Relaxed structures from a DFT study of O on N's site beside a vacancy of N in free-standing monolayer h-BN

They can include metastable forms and reference structures, such as a clean host or a free molecule. Learned potentials proposed many of the starting structures, and made any amorphous part.

A slab (B81N79O, charge +2), relaxed in r2SCAN+rVV10:
161
Lattice="22.4948 0 0 -11.2474 19.4811 0 0 0 16" pbc="T T F"
B 12.503 0.002 7.938
B 15.003 0.004 7.933
N 12.504 1.446 7.928
N 15.011 1.451 7.932
B 11.249 2.167 7.933
B 13.747 2.169 7.927
B 16.244 2.172 7.947
N 8.746 3.608 7.948
N 11.247 3.61 7.925
N 13.748 3.612 7.928
B 9.996 4.332 7.932
B 12.491 4.334 7.927
B 14.982 4.339 7.947
N 7.493 5.771 7.947
N 9.994 5.773 7.927
N 12.494 5.775 7.932
B 8.746 6.496 7.934
B 11.241 6.498 7.931
N 6.243 7.932 7.946
N 8.744 7.937 7.931
N 11.243 7.939 7.939
B 7.497 8.659 7.935
B 9.993 8.66 7.937
N 4.996 10.095 7.948
N 7.495 10.101 7.933
N 9.994 10.103 7.945
B 6.248 10.821 7.937
B 8.746 10.823 7.94
N 6.25 12.266 7.935
N 8.748 12.269 7.947
B 5.002 12.987 7.941
B 7.5 12.987 7.942
N 5.008 14.435 7.939
N 7.505 14.438 7.947
B 3.756 15.153 7.945
B 6.256 15.156 7.942
N 3.763 16.601 7.939
N 6.267 16.612 7.945
B 2.507 17.318 7.944
B 5.008 17.32 7.939
N 2.513 18.765 7.934
N 5.02 18.772 7.939
B 7.506 -0.001 8.014
B 10.004 0 7.97
B 17.504 0.006 7.952
B 20.016 0.025 7.987
N 2.49 1.436 8.041
N 4.995 1.442 8.031
N 7.498 1.443 7.994
N 10.001 1.444 7.952
O -0.004 1.479 8.025
N 17.523 1.458 7.957
N 20.068 1.524 7.993
B 1.304 2.166 8.031
B 3.768 2.165 8.03
B 6.258 2.166 8.004
B 8.753 2.166 7.964
B 18.743 2.171 7.979
B -1.243 2.277 8.011
N 1.212 3.574 8.023
N 3.735 3.6 8.014
N 6.243 3.606 7.985
N 16.249 3.613 7.956
N 18.754 3.607 7.991
B -0.009 4.286 8.022
B 2.508 4.328 8.015
B 5.005 4.33 7.993
B 7.501 4.331 7.959
B 17.463 4.349 7.981
B 19.883 4.391 8.014
N -0.041 5.696 8.026
N 2.482 5.749 8.007
N -2.492 5.758 8.031
N 4.99 5.765 7.978
N 14.992 5.776 7.96
N 17.492 5.775 8
B -1.251 6.499 8.035
B 1.243 6.467 8.016
B 3.751 6.49 7.987
B 6.25 6.494 7.956
B 13.735 6.501 7.952
B 16.225 6.506 7.989
B 18.716 6.51 8.025
N -3.751 7.93 8.041
N -1.251 7.914 8.043
N 1.235 7.9 8.015
N 3.741 7.922 7.977
N 13.742 7.94 7.969
N 16.241 7.939 8.009
B 2.496 8.644 7.992
B -2.505 8.659 8.049
B 0.002 8.652 8.03
B 4.999 8.655 7.956
B 12.489 8.662 7.961
B 14.985 8.665 7.999
B 17.483 8.665 8.035
N 0 10.084 8.029
N 2.495 10.083 7.985
N 12.493 10.104 7.978
N 14.993 10.103 8.02
B -1.248 10.818 8.045
B 1.253 10.816 8.004
B 3.749 10.817 7.961
B 11.243 10.823 7.968
B 13.741 10.824 8.009
B 16.24 10.825 8.046
N -1.247 12.256 8.042
N 1.253 12.256 7.996
N 3.751 12.26 7.954
N 11.246 12.269 7.984
N 13.744 12.268 8.028
B 0.005 12.983 8.015
B 2.504 12.984 7.97
B 9.997 12.985 7.971
B 12.495 12.985 8.014
N -2.496 14.426 8.05
N 0.006 14.426 8.004
N 2.507 14.429 7.961
N 10 14.437 7.983
N 12.496 14.435 8.03
B -1.244 15.149 8.02
B 11.249 15.145 8.012
B 1.256 15.15 7.975
B 8.751 15.151 7.968
N -1.244 16.594 8.006
N 1.259 16.596 7.962
N 8.759 16.611 7.976
N 11.249 16.606 8.021
B -2.493 17.315 8.02
B 0.007 17.316 7.975
B 7.511 17.328 7.961
B 10.003 17.308 8.001
B 12.501 17.303 8.044
N -10.001 18.78 8.045
N -4.998 18.76 8.044
N -2.496 18.76 8.001
N 0.008 18.761 7.958
N 7.532 18.797 7.966
N 10.011 18.79 8.005
B 11.254 19.433 8.026
B -6.237 19.477 8.047
N -5.001 10.098 8.052
N -2.499 10.089 8.057
B -3.752 10.822 8.061
N -6.25 12.265 8.062
N -3.748 12.26 8.068
B -4.999 12.985 8.07
B -2.497 12.984 8.055
B 14.994 12.985 8.054
N -7.5 14.432 8.066
N -4.998 14.428 8.075
B -6.246 15.147 8.074
B -3.745 15.148 8.06
B 13.747 15.146 8.054
N -8.751 16.601 8.06
N -6.249 16.595 8.073
N -3.747 16.594 8.051
B -7.491 17.307 8.068
B -4.992 17.312 8.058
N -7.499 18.76 8.061
B -8.728 19.466 8.051

A slab (B81N79O), relaxed in r2SCAN+rVV10:
161
Lattice="22.4948 0 0 -11.2474 19.4811 0 0 0 16" pbc="T T F"
N 18.582 3.658 7.355
B 17.371 4.374 7.413
N 16.156 3.632 7.516
B 19.828 4.291 7.549
N 17.424 5.808 7.464
B 16.22 2.197 7.64
B 18.714 2.254 7.632
B 14.926 4.354 7.611
N -2.565 5.725 7.626
N 14.941 5.799 7.614
B 16.188 6.525 7.575
B 18.697 6.485 7.573
N 14.986 1.461 7.744
N 17.492 1.498 7.706
N 13.7 3.621 7.727
B 13.703 6.518 7.741
N -3.774 7.921 7.686
N 16.21 7.959 7.675
B 17.475 8.656 7.717
B 15.016 0.022 7.84
B 13.731 2.177 7.772
B 12.461 4.344 7.82
N 12.461 5.79 7.823
N 13.714 7.96 7.796
B -2.507 8.603 7.803
B 14.966 8.679 7.773
N -5.006 10.094 7.814
B 12.513 0.002 7.904
B 17.536 0.07 7.865
N 12.494 1.446 7.867
N 20.091 1.761 7.888
B 11.246 2.167 7.931
B -1.551 3.086 7.909
N 11.228 3.613 7.919
B -1.285 6.375 7.85
B 11.22 6.511 7.928
N -1.266 7.842 7.876
B 12.471 8.681 7.9
N -2.497 10.054 7.861
N 14.98 10.117 7.858
B -3.743 10.793 7.863
B -1.245 10.776 7.924
B 13.734 10.84 7.937
B 16.242 10.821 7.87
N -3.735 12.238 7.924
N -1.236 12.227 7.945
N -6.242 12.259 7.948
B -2.481 12.956 7.95
B 2.526 17.325 7.937
N 2.522 18.769 7.891
N 5.037 18.805 7.89
B 20.108 0.237 8.044
N 10.009 1.437 8.014
B 9.985 4.336 8.007
N -0.058 5.586 8.044
N 9.978 5.782 8.009
N 11.223 7.956 7.953
B -0.02 8.581 7.974
B 9.978 8.678 8.033
N -0.004 10.039 7.968
N 12.479 10.124 7.954
B 1.244 10.78 8.012
B 11.233 10.848 8.025
N 1.26 12.234 7.996
N 13.743 12.28 8.003
B -7.49 12.984 8.009
B -4.983 12.966 7.965
B 0.014 12.958 7.97
B 2.508 12.975 8.017
N -4.974 14.408 8.028
N -2.474 14.403 7.985
N 0.023 14.408 7.972
N 2.523 14.426 7.994
N 5.026 14.462 8.041
B -3.721 15.127 8.029
B -1.225 15.13 7.984
B 1.272 15.142 7.974
B 3.772 15.169 8.001
N -1.221 16.576 7.999
N 1.277 16.59 7.957
N 3.783 16.617 7.964
N 6.299 16.673 8.018
B -2.468 17.297 8.049
B 0.026 17.306 7.971
B 5.033 17.361 7.96
B 7.555 17.438 8.038
N 0.022 18.752 7.961
N 7.589 18.913 7.981
B -1.227 19.472 8.014
B 8.764 2.159 8.091
N 8.748 3.605 8.093
B 1.194 6.376 8.122
B 8.732 6.503 8.085
N 1.218 7.844 8.067
N 8.731 7.949 8.087
B 2.469 8.6 8.102
B 7.482 8.668 8.126
N 2.489 10.057 8.068
N 4.99 10.094 8.125
N 7.488 10.116 8.119
N 9.983 10.124 8.054
B 3.739 10.805 8.086
B 6.239 10.835 8.118
B 8.737 10.848 8.094
N 3.757 12.26 8.058
N 6.253 12.287 8.1
N 8.746 12.298 8.101
N 11.241 12.294 8.063
B 5.007 13.007 8.069
B 7.502 13.027 8.099
B 9.996 13.025 8.094
B 12.496 13.009 8.06
N -7.479 14.422 8.08
N 7.518 14.483 8.087
N 10.005 14.476 8.115
N 12.504 14.453 8.114
B -8.726 15.147 8.133
B -6.221 15.131 8.089
B 6.277 15.213 8.051
B 8.766 15.22 8.102
B 11.257 15.192 8.14
N -3.715 16.571 8.077
N 8.784 16.682 8.1
B -4.96 17.292 8.149
N -2.469 18.742 8.071
B -3.713 19.464 8.149
N 7.527 1.428 8.168
B 6.284 2.15 8.247
N 6.263 3.595 8.244
B -0.032 4.081 8.165
B 7.502 4.327 8.165
N 2.476 5.709 8.233
N 4.99 5.754 8.242
N 7.489 5.772 8.154
B 3.726 6.456 8.216
B 6.236 6.488 8.189
N 3.73 7.902 8.162
N 6.234 7.934 8.164
B 4.98 8.645 8.154
N -8.711 16.583 8.211
N -6.209 16.57 8.162
N 11.266 16.641 8.193
B -7.453 17.29 8.236
B 10.031 17.412 8.168
N -4.954 18.735 8.202
N 10.057 18.883 8.215
N 5.05 1.417 8.321
B 2.507 4.271 8.337
B 5.011 4.311 8.286
B -9.954 17.31 8.253
N -7.436 18.726 8.325
B -6.195 19.455 8.289
B 0.102 0.011 8.415
B 3.809 2.136 8.388
N 1.271 3.513 8.391
N 3.774 3.576 8.364
N -9.927 18.738 8.366
B -8.673 19.442 8.403
N 2.583 1.395 8.465
B 1.333 2.08 8.517
O 0.182 1.353 8.645

A slab (B81N79O, charge +1, net moment 1 μB), relaxed in r2SCAN+rVV10:
161
Lattice="22.4948 0 0 -11.2474 19.4811 0 0 0 16" pbc="T T F"
B 20.041 0.101 7.742
N 20.093 1.594 7.743
B -1.195 2.433 7.733
B -0.105 4.15 7.742
N -0.081 5.628 7.716
B 1.194 6.408 7.724
N 1.214 7.864 7.712
N 3.727 7.907 7.735
B 2.471 8.615 7.713
N 2.484 10.065 7.71
N 4.988 10.088 7.728
B 1.242 10.799 7.733
B 3.737 10.805 7.714
B 6.239 10.821 7.744
N 1.251 12.247 7.749
N 3.748 12.255 7.715
N 6.247 12.269 7.731
B 2.501 12.979 7.735
B 4.999 12.99 7.718
B 7.497 12.998 7.747
N 5.011 14.442 7.717
N 7.507 14.451 7.733
B 3.759 15.158 7.737
B 6.26 15.175 7.719
N 6.277 16.632 7.718
N 8.766 16.634 7.746
B 5.017 17.338 7.74
B 7.524 17.367 7.725
N 7.551 18.835 7.727
B 15.014 0.014 7.828
B 17.521 0.037 7.766
N 17.532 1.478 7.848
N 2.463 5.727 7.779
N 4.978 5.757 7.845
B 3.725 6.469 7.783
B 6.235 6.487 7.841
N -1.262 7.89 7.839
N 6.233 7.928 7.795
B -0.016 8.62 7.756
B 4.982 8.644 7.75
B 7.486 8.657 7.809
N -0.007 10.066 7.759
N 7.489 10.101 7.78
N 9.988 10.107 7.85
B -1.25 10.802 7.823
B 8.739 10.828 7.803
N -1.246 12.247 7.83
N 8.744 12.276 7.782
B 0.004 12.974 7.796
B 9.994 12.997 7.813
N 0.009 14.421 7.817
N 2.51 14.428 7.751
N 9.999 14.45 7.802
B 1.26 15.148 7.793
B 8.754 15.174 7.758
B 11.248 15.163 7.85
N 1.265 16.595 7.817
N 3.769 16.608 7.753
B 2.514 17.322 7.799
B 10.009 17.346 7.795
N 2.519 18.768 7.833
N 5.029 18.787 7.766
N 10.024 18.823 7.794
B 10.01 -0.002 7.924
B 12.511 0.003 7.881
N 10.005 1.443 7.939
N 12.508 1.447 7.916
O 0.033 1.472 7.941
N 15.016 1.457 7.892
B 11.254 2.167 7.937
B 13.755 2.172 7.928
B 16.259 2.181 7.924
B 18.771 2.206 7.907
N 1.212 3.552 7.91
N 3.732 3.592 7.944
N 6.241 3.603 7.943
N 8.745 3.607 7.942
B 2.48 4.304 7.885
B 4.992 4.321 7.912
B 7.495 4.328 7.925
B 9.995 4.331 7.94
N 7.486 5.769 7.886
N 9.989 5.774 7.925
B -1.267 6.45 7.889
B 8.738 6.495 7.889
B 11.237 6.499 7.94
N 8.736 7.938 7.856
N 11.237 7.942 7.922
B -2.504 8.638 7.917
B 9.987 8.662 7.875
B 12.485 8.665 7.944
N -2.5 10.079 7.887
N 12.488 10.108 7.922
B -3.749 10.812 7.925
B 11.238 10.829 7.877
B 13.739 10.828 7.941
N -3.746 12.255 7.915
N 11.241 12.276 7.86
N 13.741 12.272 7.927
B -7.5 12.987 7.943
B -4.995 12.98 7.938
B -2.494 12.975 7.88
B 12.492 12.993 7.893
N -7.499 14.433 7.948
N -4.994 14.424 7.944
N -2.491 14.42 7.891
N 12.494 14.443 7.893
B -3.74 15.143 7.927
B -1.239 15.144 7.864
B -8.747 15.153 7.932
N -3.739 16.589 7.94
N -1.238 16.589 7.884
N 11.251 16.621 7.856
B -9.992 17.319 7.925
B -2.487 17.311 7.921
B 0.013 17.314 7.864
N -2.488 18.756 7.938
N 0.014 18.759 7.89
B -11.228 19.475 7.902
N 2.512 1.425 8.006
N 5.006 1.436 8.003
N 7.505 1.44 7.97
B 1.312 2.153 7.962
B 3.771 2.159 7.992
B 6.26 2.162 7.976
B 8.756 2.164 7.952
N 11.246 3.61 7.95
N 13.747 3.614 7.97
N 16.248 3.619 8.015
B 12.492 4.335 7.966
B 14.988 4.339 8.01
N 12.489 5.777 7.973
N 14.988 5.779 8.039
B 13.734 6.502 8.001
N -3.756 7.927 8.008
N 13.736 7.943 7.988
N 16.237 7.941 8.036
B 14.984 8.665 8
B 17.486 8.659 8.006
N -5.002 10.097 7.967
N 14.989 10.106 7.972
B 16.241 10.823 7.965
N -6.25 12.265 7.951
B -6.242 15.145 7.958
N -8.747 16.604 7.954
N -6.242 16.59 7.976
B -7.486 17.306 7.984
B -4.986 17.309 7.97
N -9.993 18.784 7.96
N -7.488 18.753 8.01
N -4.989 18.754 7.986
B -8.721 19.466 8.001
B -6.23 19.474 8.006
B -3.735 19.477 7.967
N 18.747 3.619 8.148
B 17.476 4.347 8.101
N -2.506 5.757 8.133
N 17.485 5.779 8.126
B 16.229 6.504 8.07
B 18.725 6.498 8.093
B 19.93 4.363 8.29

A slab (B81N79O, charge +1, net moment 1 μB), relaxed in r2SCAN+rVV10:
161
Lattice="22.4948 0 0 -11.2474 19.4811 0 0 0 16" pbc="T T F"
N 18.616 3.65 7.939
B 19.844 4.316 7.947
B 0.082 0.005 7.99
B 12.505 -0.002 8.028
B 15.003 0.011 7.996
B 17.514 0.036 7.976
B 20.074 0.141 7.979
O 0.146 1.393 7.979
N 2.563 1.406 8.008
N 5.035 1.424 8.037
N 12.492 1.443 8.03
N 14.983 1.455 7.993
N 17.48 1.479 7.967
N 20.061 1.681 7.97
B 1.331 2.092 7.994
B 3.802 2.142 8.023
B 6.277 2.154 8.05
B 11.243 2.166 8.046
B 13.726 2.174 8.011
B 16.208 2.189 7.975
B 18.68 2.224 7.956
B -1.557 2.836 7.971
N 1.262 3.529 7.995
N 3.765 3.582 8.021
N 6.257 3.598 8.047
N 11.23 3.61 8.045
N 13.709 3.617 8.011
N 16.178 3.628 7.97
B 0.019 4.195 7.99
B 2.521 4.29 8.006
B 5.013 4.317 8.032
B 12.465 4.341 8.029
B 14.935 4.351 7.992
B 17.384 4.374 7.956
N -0.046 5.635 7.987
N -2.539 5.722 7.96
N 2.485 5.723 8.002
N 4.993 5.758 8.024
N 7.49 5.772 8.043
N 9.981 5.779 8.046
N 12.469 5.784 8.03
N 14.955 5.791 7.998
N 17.441 5.797 7.966
B -1.274 6.428 7.977
B 1.226 6.418 7.993
B 3.743 6.47 8.009
B 6.243 6.491 8.029
B 8.736 6.502 8.042
B 11.224 6.508 8.038
B 13.709 6.514 8.017
B 16.193 6.521 7.988
B 18.699 6.488 7.969
N -3.767 7.918 7.987
N -1.261 7.867 7.985
N 1.229 7.866 7.99
N 3.737 7.91 8
N 6.238 7.934 8.018
N 8.734 7.945 8.032
N 11.228 7.951 8.035
N 13.722 7.953 8.023
N 16.219 7.952 8.002
B -2.508 8.624 7.992
B -0.009 8.609 7.99
B 2.485 8.619 7.992
B 4.99 8.65 8.004
B 7.488 8.666 8.02
B 9.981 8.673 8.031
B 12.474 8.676 8.031
B 14.969 8.675 8.018
B 17.476 8.656 8.002
N -5.004 10.091 8.018
N -2.498 10.064 8.005
N -0.001 10.054 7.995
N 2.494 10.067 7.989
N 4.994 10.094 7.995
N 7.491 10.111 8.01
N 9.986 10.118 8.025
N 12.482 10.118 8.032
N 14.983 10.112 8.029
B -3.747 10.801 8.019
B -1.246 10.79 8.005
B 1.249 10.793 7.993
B 3.745 10.81 7.989
B 6.244 10.831 7.998
B 8.739 10.84 8.014
B 11.235 10.84 8.028
B 13.734 10.835 8.034
B 16.24 10.82 8.03
N -3.739 12.242 8.033
N -1.239 12.234 8.017
N 1.258 12.24 7.997
N -6.245 12.259 8.041
N 3.756 12.259 7.986
N 6.253 12.279 7.99
N 8.746 12.288 8.006
N 11.241 12.286 8.025
N 13.743 12.276 8.038
B -7.494 12.983 8.043
B -4.988 12.97 8.043
B -2.487 12.963 8.031
B 0.011 12.965 8.011
B 2.507 12.976 7.992
B 5.006 12.998 7.986
B 7.501 13.012 7.994
B 9.996 13.011 8.013
B 12.494 13 8.032
N -7.486 14.424 8.046
N -2.481 14.407 8.043
N 0.017 14.41 8.021
N 2.517 14.424 7.996
N 12.501 14.446 8.029
N 5.02 14.451 7.984
N 7.514 14.466 7.989
N 10.003 14.462 8.007
B -8.733 15.145 8.036
B -6.229 15.133 8.05
B -1.232 15.133 8.037
B 1.266 15.141 8.012
B 3.765 15.159 7.99
B 6.269 15.189 7.984
B 8.761 15.193 7.995
B 11.255 15.174 8.015
N -8.724 16.587 8.03
N -6.221 16.575 8.048
N -1.229 16.578 8.046
N 1.27 16.588 8.019
N 3.774 16.607 7.993
N 6.287 16.649 7.981
N 11.261 16.628 8.008
N 8.776 16.655 7.99
B -9.965 17.306 8.015
B -7.464 17.292 8.035
B 0.018 17.305 8.037
B 2.516 17.317 8.007
B 5.021 17.339 7.986
B 7.538 17.391 7.982
B 10.024 17.372 7.995
N -7.454 18.734 8.026
N -9.947 18.751 8.005
N 0.015 18.751 8.043
N 2.515 18.763 8.011
N 5.025 18.787 7.985
N 10.044 18.849 7.987
N 7.567 18.87 7.978
B -8.686 19.446 8.012
B -6.207 19.46 8.038
N 7.517 1.431 8.06
N 10.004 1.436 8.058
B 8.759 2.16 8.061
N 8.745 3.605 8.059
B 7.501 4.328 8.051
B 9.985 4.335 8.052
N -4.981 14.411 8.052
B -3.729 15.131 8.052
N -3.725 16.575 8.057
B -4.97 17.295 8.053
B -2.477 17.299 8.056
N -4.968 18.74 8.051
N -2.478 18.744 8.061
B -3.722 19.467 8.059
B -1.234 19.472 8.055

A slab (B81N79O, charge +2), relaxed in HSE06:
161
Lattice="22.4557 0 0 -11.2278 19.4472 0 0 0 16" pbc="T T F"
B 7.493 -0.001 8.001
B 9.986 0.001 7.994
B 12.481 0.002 7.986
B 14.977 0.005 7.98
B 17.474 0.007 7.978
B 19.981 0.027 7.984
N 2.484 1.434 7.995
N 4.985 1.44 7.995
N 7.484 1.441 7.992
N 9.983 1.442 7.987
N 12.483 1.444 7.981
N 14.985 1.449 7.976
O -0.005 1.477 7.992
N 17.494 1.457 7.977
N 20.036 1.523 7.983
B 1.299 2.161 7.991
B 3.76 2.161 7.992
B 6.246 2.162 7.99
B 8.737 2.162 7.986
B 11.23 2.164 7.981
B 13.723 2.166 7.977
B 16.216 2.169 7.976
B 18.712 2.168 7.98
B -1.236 2.273 7.987
N 1.207 3.568 7.987
N 3.727 3.594 7.985
N 6.23 3.6 7.982
N 8.73 3.602 7.979
N 11.227 3.604 7.978
N 13.724 3.606 7.977
N 16.221 3.608 7.978
N 18.722 3.601 7.982
B -0.016 4.273 7.988
B 2.5 4.319 7.985
B 4.994 4.322 7.982
B 7.487 4.323 7.979
B 9.978 4.325 7.977
B 12.469 4.327 7.978
B 14.956 4.331 7.979
B 17.433 4.342 7.983
B 19.847 4.386 7.989
N -2.489 5.75 7.996
N -0.043 5.683 7.991
N 2.476 5.738 7.984
N 4.98 5.755 7.979
N 7.479 5.761 7.976
N 9.975 5.763 7.976
N 12.471 5.765 7.98
N 14.966 5.766 7.985
N 17.461 5.765 7.991
B -1.249 6.488 7.996
B 1.238 6.454 7.989
B 3.742 6.477 7.982
B 6.237 6.483 7.977
B 8.73 6.485 7.976
B 11.221 6.486 7.979
B 13.71 6.49 7.985
B 16.197 6.495 7.992
B 18.683 6.5 7.997
N -3.746 7.917 8.005
N -1.25 7.9 8.002
N 1.232 7.884 7.993
N 3.733 7.908 7.984
N 6.231 7.919 7.978
N 8.727 7.923 7.978
N 11.222 7.925 7.983
N 13.717 7.926 7.992
N 16.212 7.925 8.001
B -2.501 8.644 8.007
B 0.001 8.636 8
B 2.49 8.628 7.99
B 4.988 8.64 7.982
B 7.482 8.644 7.979
B 9.975 8.645 7.982
B 12.466 8.647 7.991
B 14.958 8.65 8.001
B 17.452 8.65 8.007
N -4.993 10.081 8.015
N -2.495 10.072 8.014
N -0.001 10.066 8.005
N 2.49 10.065 7.994
N 4.986 10.077 7.985
N 7.481 10.083 7.982
N 9.976 10.086 7.986
N 12.47 10.087 7.997
N 14.966 10.086 8.009
B -3.746 10.803 8.018
B -1.246 10.8 8.012
B 1.249 10.797 8.001
B 3.741 10.797 7.99
B 6.236 10.803 7.984
B 8.73 10.804 7.985
B 11.222 10.805 7.994
B 13.716 10.806 8.006
B 16.211 10.806 8.016
N -6.24 12.244 8.021
N -3.742 12.239 8.022
N -1.245 12.235 8.015
N 1.25 12.235 8.004
N 3.744 12.239 7.993
N 6.238 12.245 7.986
N 8.732 12.248 7.988
N 11.225 12.248 7.998
N 13.719 12.247 8.011
B -4.991 12.962 8.024
B -2.493 12.961 8.02
B 0.004 12.961 8.01
B 2.499 12.962 7.998
B 4.992 12.964 7.989
B 7.485 12.965 7.987
B 9.978 12.963 7.993
B 12.472 12.963 8.006
B 14.968 12.963 8.018
N -7.488 14.407 8.02
N -4.99 14.403 8.024
N -2.492 14.401 8.02
N 0.006 14.401 8.009
N 2.503 14.404 7.998
N 4.999 14.411 7.989
N 7.491 14.413 7.987
N 9.981 14.412 7.995
N 12.473 14.41 8.008
B -6.235 15.121 8.022
B -3.739 15.122 8.021
B -1.242 15.123 8.013
B 1.254 15.124 8.002
B 3.749 15.127 7.991
B 6.244 15.131 7.986
B 8.735 15.125 7.99
B 11.228 15.12 8.001
B 13.723 15.12 8.014
N -8.736 16.573 8.013
N -6.238 16.566 8.019
N -3.741 16.565 8.017
N -1.242 16.565 8.009
N 1.257 16.567 7.998
N 3.757 16.573 7.988
N 6.256 16.584 7.984
N 8.743 16.583 7.989
N 11.229 16.577 8
B -7.479 17.277 8.014
B -4.984 17.282 8.015
B -2.489 17.285 8.01
B 0.007 17.286 8
B 2.503 17.288 7.99
B 4.999 17.291 7.983
B 7.498 17.299 7.984
B 9.986 17.28 7.993
B 12.478 17.274 8.005
N -9.984 18.748 8.001
N -7.487 18.727 8.008
N -4.99 18.727 8.008
N -2.492 18.727 8.002
N 0.008 18.729 7.994
N 2.509 18.733 7.985
N 5.011 18.741 7.979
N 7.519 18.765 7.981
N 9.993 18.759 7.991
B -8.713 19.432 8.002
B -6.226 19.444 8.004
B 11.235 19.402 7.995

A slab (B81N79O, charge +1, net moment 1 μB), relaxed in HSE06:
161
Lattice="22.4557 0 0 -11.2278 19.4472 0 0 0 16" pbc="T T F"
B -0.103 4.144 7.749
N -0.08 5.618 7.718
B 1.191 6.397 7.728
N 1.212 7.85 7.715
N 3.72 7.894 7.74
B 2.467 8.6 7.719
N 2.48 10.049 7.72
N 4.979 10.072 7.732
B 3.73 10.787 7.725
B 6.229 10.803 7.748
N 3.741 12.235 7.734
N 6.237 12.249 7.74
B 4.99 12.968 7.737
N 5.002 14.418 7.746
B 6.249 15.15 7.747
B 17.49 0.037 7.795
B 20.005 0.104 7.769
N 20.059 1.592 7.762
B -1.194 2.433 7.763
N 2.459 5.718 7.788
B 3.719 6.459 7.792
N -1.259 7.875 7.843
N 6.222 7.915 7.799
B -0.015 8.606 7.762
B 4.973 8.63 7.754
B 7.473 8.643 7.812
N -0.007 10.049 7.772
N 7.476 10.085 7.781
N 9.971 10.091 7.849
B -1.248 10.784 7.841
B 1.24 10.781 7.751
B 8.724 10.81 7.805
N 1.248 12.226 7.777
N 8.729 12.256 7.79
B 0.004 12.952 7.83
B 2.496 12.957 7.764
B 7.484 12.977 7.759
B 9.976 12.977 7.826
N 2.505 14.403 7.79
N 7.494 14.427 7.753
N 9.982 14.426 7.823
B 1.257 15.122 7.837
B 3.752 15.133 7.775
B 8.738 15.15 7.782
N 3.763 16.579 7.796
N 6.266 16.604 7.751
N 8.751 16.607 7.776
B 2.51 17.293 7.845
B 5.008 17.309 7.778
B 7.511 17.338 7.756
B 9.991 17.319 7.83
N 5.02 18.755 7.803
N 7.537 18.804 7.756
N 10.005 18.793 7.83
B 0.016 0 7.943
B 12.488 0.004 7.924
B 14.987 0.014 7.865
N 14.989 1.455 7.921
N 17.501 1.476 7.868
B 16.231 2.178 7.944
B 18.738 2.202 7.92
N 1.209 3.549 7.929
B 2.475 4.298 7.903
B 4.983 4.315 7.935
B 7.481 4.322 7.95
N 4.97 5.749 7.859
N 7.473 5.76 7.902
N 9.971 5.765 7.938
B -1.263 6.438 7.89
B 6.224 6.477 7.852
B 8.723 6.485 7.899
B 11.218 6.488 7.946
N 8.721 7.925 7.859
N 11.217 7.929 7.921
B -2.499 8.623 7.923
B 9.969 8.649 7.875
B 12.464 8.651 7.943
N -2.496 10.061 7.9
N 12.466 10.092 7.923
B -3.742 10.793 7.942
B 11.219 10.812 7.879
B 13.715 10.81 7.947
N -3.739 12.234 7.942
N -1.244 12.227 7.86
N 11.222 12.256 7.87
N 13.717 12.252 7.943
B -2.489 12.953 7.913
B 12.47 12.972 7.911
N -2.487 14.396 7.934
N 0.009 14.396 7.859
N 12.472 14.42 7.922
B -1.238 15.118 7.909
B 11.228 15.139 7.879
N -1.236 16.561 7.931
N 1.262 16.567 7.866
N 11.23 16.595 7.894
B 0.013 17.285 7.911
N 0.013 18.728 7.936
N 2.514 18.736 7.878
B 9.992 -0.001 7.968
N 2.505 1.426 8.048
N 4.996 1.436 8.041
N 7.491 1.439 8.01
N 9.987 1.441 7.981
N 12.486 1.445 7.954
O 0.028 1.477 7.98
B 1.306 2.151 7.995
B 3.762 2.157 8.027
B 6.248 2.16 8.011
B 8.74 2.161 7.99
B 11.234 2.164 7.972
B 13.731 2.169 7.957
N 3.725 3.588 7.97
N 6.229 3.598 7.973
N 8.729 3.602 7.973
N 11.226 3.605 7.976
N 13.723 3.609 7.989
N 16.219 3.614 8.026
B 9.977 4.325 7.963
B 12.471 4.328 7.983
B 14.962 4.332 8.021
N 12.467 5.768 7.98
N 14.962 5.77 8.041
B 13.711 6.491 8.003
N -3.749 7.912 8.013
N 13.713 7.93 7.987
N 16.209 7.928 8.038
B 17.457 8.643 8.011
B 14.959 8.65 8.001
N -4.993 10.079 7.977
N 14.963 10.089 7.976
B 16.213 10.805 7.977
N -6.239 12.245 7.973
B -7.487 12.966 7.968
B -4.987 12.958 7.969
N -7.486 14.41 7.984
N -4.985 14.4 7.984
B -8.732 15.129 7.97
B -6.232 15.12 8
B -3.734 15.118 7.971
N -8.734 16.577 7.999
N -6.232 16.563 8.023
N -3.734 16.561 7.988
B -9.976 17.292 7.968
B -7.474 17.278 8.031
B -4.978 17.28 8.017
B -2.483 17.281 7.969
N -4.981 18.723 8.029
N -2.485 18.724 7.983
N -9.978 18.755 8.007
B -8.707 19.435 8.048
B -6.221 19.442 8.048
B -3.73 19.444 8.01
B 17.447 4.34 8.106
N -2.499 5.744 8.134
N 17.455 5.769 8.127
B 16.201 6.493 8.071
B 18.695 6.485 8.095
N -7.476 18.723 8.056
N 18.715 3.614 8.151
B 19.9 4.351 8.285
